Relaxed surfaces of Fe7CoRh6 (R-3)

Miller indices refer to the conventional cell with roughly a = 11.1 Å, c = 5.2 Å. A slab's termination, or an adsorbate's site, needn't be the most stable one. Unless it was free, the lattice is the bulk crystal's, which may come from another functional.

A (3-2-12) slab (5 Co, 35 Fe and 30 Rh atoms, net moment 154.5 μB), relaxed in r2SCAN:
70
Lattice="7.2814 0 0 2.4307 12.0124 0 0 0 22.8398" pbc="T T F"
Fe 4.853 0.854 7.123
Fe 2.485 9.422 7.145
Fe 4.848 11.087 7.148
Fe 7.296 2.583 7.186
Fe 2.406 4.272 7.185
Fe 4.855 6.07 7.156
Fe 7.222 7.735 7.152
Rh 2.414 1.712 7.315
Rh 4.853 3.442 7.319
Rh 7.282 5.144 7.321
Rh 2.424 6.871 7.32
Rh 7.277 10.278 7.324
Rh 9.706 11.996 7.33
Co 4.862 8.585 7.424
Fe 1.202 0.898 9.29
Rh 6.055 1.717 9.318
Fe 3.596 2.589 9.285
Co 1.213 3.432 9.326
Fe 6.105 4.273 9.293
Rh 3.643 5.142 9.323
Fe 1.219 5.96 9.294
Rh 6.065 6.864 9.327
Fe 3.656 7.734 9.274
Rh 8.493 8.572 9.323
Fe 6.069 9.436 9.31
Rh 3.645 10.296 9.321
Fe 8.476 11.135 9.322
Rh 6.067 12.009 9.316
Fe 4.851 0.81 11.419
Rh 2.422 1.72 11.414
Fe 7.297 2.589 11.384
Rh 4.848 3.427 11.422
Fe 2.425 4.288 11.42
Rh 7.284 5.149 11.418
Rh 2.429 6.856 11.426
Fe 7.281 7.766 11.421
Rh 4.852 8.58 11.424
Fe 2.386 9.449 11.421
Co 7.281 10.294 11.42
Fe 4.896 11.139 11.419
Rh 2.43 12.009 11.416
Fe 4.835 5.987 11.456
Rh 3.639 0.004 13.517
Rh 6.067 1.712 13.513
Fe 3.632 2.616 13.546
Rh 1.208 3.434 13.517
Fe 6.027 4.303 13.547
Co 3.638 5.144 13.514
Rh 6.078 6.859 13.522
Fe 3.649 7.678 13.549
Rh 8.496 8.579 13.524
Fe 6.087 9.453 13.518
Rh 3.636 10.292 13.519
Fe 8.494 11.152 13.529
Fe 1.194 0.842 13.565
Fe 1.255 5.987 13.554
Co 9.701 12.003 15.416
Rh 2.427 1.705 15.519
Rh 4.85 3.432 15.519
Rh 7.279 5.134 15.521
Rh 2.437 6.864 15.524
Rh 4.857 8.593 15.51
Rh 7.285 10.31 15.515
Fe 4.91 0.841 15.688
Fe 7.277 2.506 15.684
Fe 2.445 4.304 15.655
Fe 4.836 5.993 15.654
Fe 7.279 7.722 15.717
Fe 2.434 9.502 15.692
Fe 4.797 11.166 15.695

A (14-50) slab (5 Co, 35 Fe and 30 Rh atoms, net moment 154.8 μB), relaxed in r2SCAN:
70
Lattice="5.1525 0 0 1.7175 16.9864 0 0 0 22.8412" pbc="T T F"
Fe 0.867 8.505 7.121
Fe 2.586 10.936 7.122
Fe 0.863 1.141 7.158
Fe 2.583 3.642 7.186
Fe 4.282 6.045 7.177
Fe 4.282 13.414 7.164
Fe 6.006 15.769 7.185
Rh 3.428 1.193 7.326
Rh 5.139 3.633 7.323
Rh 1.73 6.05 7.319
Rh 3.444 8.503 7.324
Rh 5.157 10.941 7.321
Rh 1.716 13.36 7.341
Co 3.43 15.771 7.42
Rh 5.148 0.002 9.333
Rh 1.708 2.423 9.327
Fe 4.269 2.461 9.295
Fe 0.858 4.848 9.288
Co 3.435 4.85 9.315
Fe 2.599 7.239 9.283
Rh 5.161 7.276 9.307
Rh 1.725 9.708 9.316
Fe 4.313 9.727 9.319
Rh 3.439 12.132 9.332
Fe 6.004 12.117 9.332
Fe 2.588 14.582 9.287
Rh 5.15 14.565 9.343
Fe 4.275 16.968 9.282
Rh 3.434 1.212 11.431
Rh 5.154 3.641 11.41
Fe 2.59 3.663 11.378
Fe 4.282 6.046 11.371
Rh 1.718 6.07 11.399
Rh 3.436 8.497 11.41
Fe 6 8.537 11.41
Fe 2.576 10.92 11.421
Co 5.153 10.92 11.421
Rh 1.716 13.343 11.431
Fe 4.305 13.303 11.432
Rh 3.434 15.77 11.442
Fe 0.845 1.19 11.463
Fe 6.023 15.794 11.471
Co 0 0.003 13.526
Rh 1.727 2.43 13.514
Fe 4.318 2.392 13.546
Rh 3.439 4.851 13.508
Rh 5.155 7.275 13.498
Rh 1.714 9.708 13.51
Fe 4.301 9.722 13.51
Rh 3.428 12.132 13.525
Fe 5.992 12.112 13.522
Rh 5.144 14.563 13.534
Fe 2.578 0.006 13.553
Fe 0.877 4.872 13.559
Fe 2.564 7.258 13.555
Fe 2.553 14.6 13.558
Co 1.722 6.069 15.421
Rh 3.448 1.22 15.519
Rh 5.16 3.66 15.515
Rh 3.437 8.479 15.5
Rh 5.148 10.899 15.52
Rh 1.709 13.336 15.517
Rh 3.422 15.79 15.522
Fe 0.852 1.211 15.656
Fe 2.572 3.712 15.683
Fe 4.299 6.071 15.656
Fe 0.87 8.426 15.677
Fe 2.566 10.904 15.719
Fe 4.286 13.334 15.72
Fe 6.023 15.795 15.664

A (11-20) slab (2 Co, 14 Fe and 12 Rh atoms, net moment 62.6 μB), relaxed in r2SCAN:
28
Lattice="5.1525 0 0 1.7175 6.4203 0 0 0 24.6813" pbc="T T F"
Fe 4.201 3.638 7.283
Rh 1.709 3.602 7.377
Fe 2.553 1.358 7.949
Rh 5.077 1.408 8.085
Fe 2.609 5.521 8.63
Rh 5.116 5.483 8.775
Co 3.403 3.217 9.58
Fe 5.987 3.207 9.57
Fe 4.278 0.955 10.33
Rh 1.724 0.912 10.364
Fe 4.279 5.012 11.105
Rh 1.726 5.053 11.134
Fe 2.582 2.767 11.904
Rh 5.147 2.756 11.953
Rh 3.44 0.454 12.729
Fe 0.853 0.443 12.777
Rh 3.427 4.578 13.548
Fe 6.026 4.619 13.576
Rh 1.711 2.299 14.317
Fe 4.309 2.255 14.351
Fe 2.601 0.003 15.111
Co 1.749 6.413 15.101
Rh 5.189 4.147 15.906
Fe 2.543 4.11 16.051
Rh 3.511 1.802 16.596
Fe 0.882 1.852 16.732
Rh 3.444 6.028 17.305
Fe 6.104 5.992 17.398

A (10-10) slab (4 Co, 28 Fe and 24 Rh atoms, net moment 124.5 μB), relaxed in r2SCAN with the first 20 atoms held:
56
Lattice="5.1525 0 0 0 11.1202 0 0 0 26.7354" pbc="T T F"
Rh 0.009 10.319 11.292
Fe 2.593 10.34 11.348
Rh 1.708 1.589 11.747
Fe 4.277 1.551 11.794
Fe 0.875 4.009 12.177
Rh 3.444 3.971 12.223
Fe 2.56 6.34 12.622
Rh 5.143 6.361 12.678
Rh 1.708 8.73 13.135
Fe 4.277 8.789 13.145
Fe 0.859 0 13.59
Co 3.435 0 13.59
Fe 2.593 2.332 14.035
Rh 0.009 2.391 14.045
Rh 1.727 4.759 14.503
Fe 4.311 4.78 14.559
Fe 0.842 7.111 15.004
Rh 3.426 7.149 14.958
Rh 0.009 9.531 15.433
Fe 2.593 9.569 15.387
Fe 2.723 0.049 7.251
Co 5.146 0.112 7.431
Fe 4.351 2.377 7.576
Rh 1.766 2.355 7.743
Fe 0.892 4.773 8.059
Rh 3.445 4.76 8.203
Fe 2.56 7.131 8.492
Rh 0.028 7.103 8.636
Fe 4.276 9.485 8.812
Rh 1.741 9.545 9.009
Fe 0.879 0.783 9.437
Rh 3.479 0.795 9.504
Rh 0.015 3.186 9.939
Fe 2.581 3.221 9.915
Co 1.724 5.562 10.382
Fe 4.301 5.571 10.364
Fe 0.858 7.908 10.796
Rh 3.414 7.951 10.826
Rh 1.745 0.792 15.888
Fe 4.305 0.78 15.876
Rh 3.426 3.178 16.34
Fe 0.837 3.209 16.364
Fe 2.552 5.555 16.806
Co 5.133 5.552 16.788
Fe 4.281 7.898 17.25
Rh 1.692 7.951 17.231
Rh 3.421 10.317 17.712
Fe 0.902 10.403 17.891
Rh 5.14 1.617 18.07
Fe 2.593 1.582 18.285
Rh 1.692 3.983 18.521
Fe 4.291 3.977 18.673
Rh 3.387 6.342 18.968
Fe 0.798 6.289 19.09
Rh 5.144 8.639 19.38
Fe 2.51 8.696 19.512
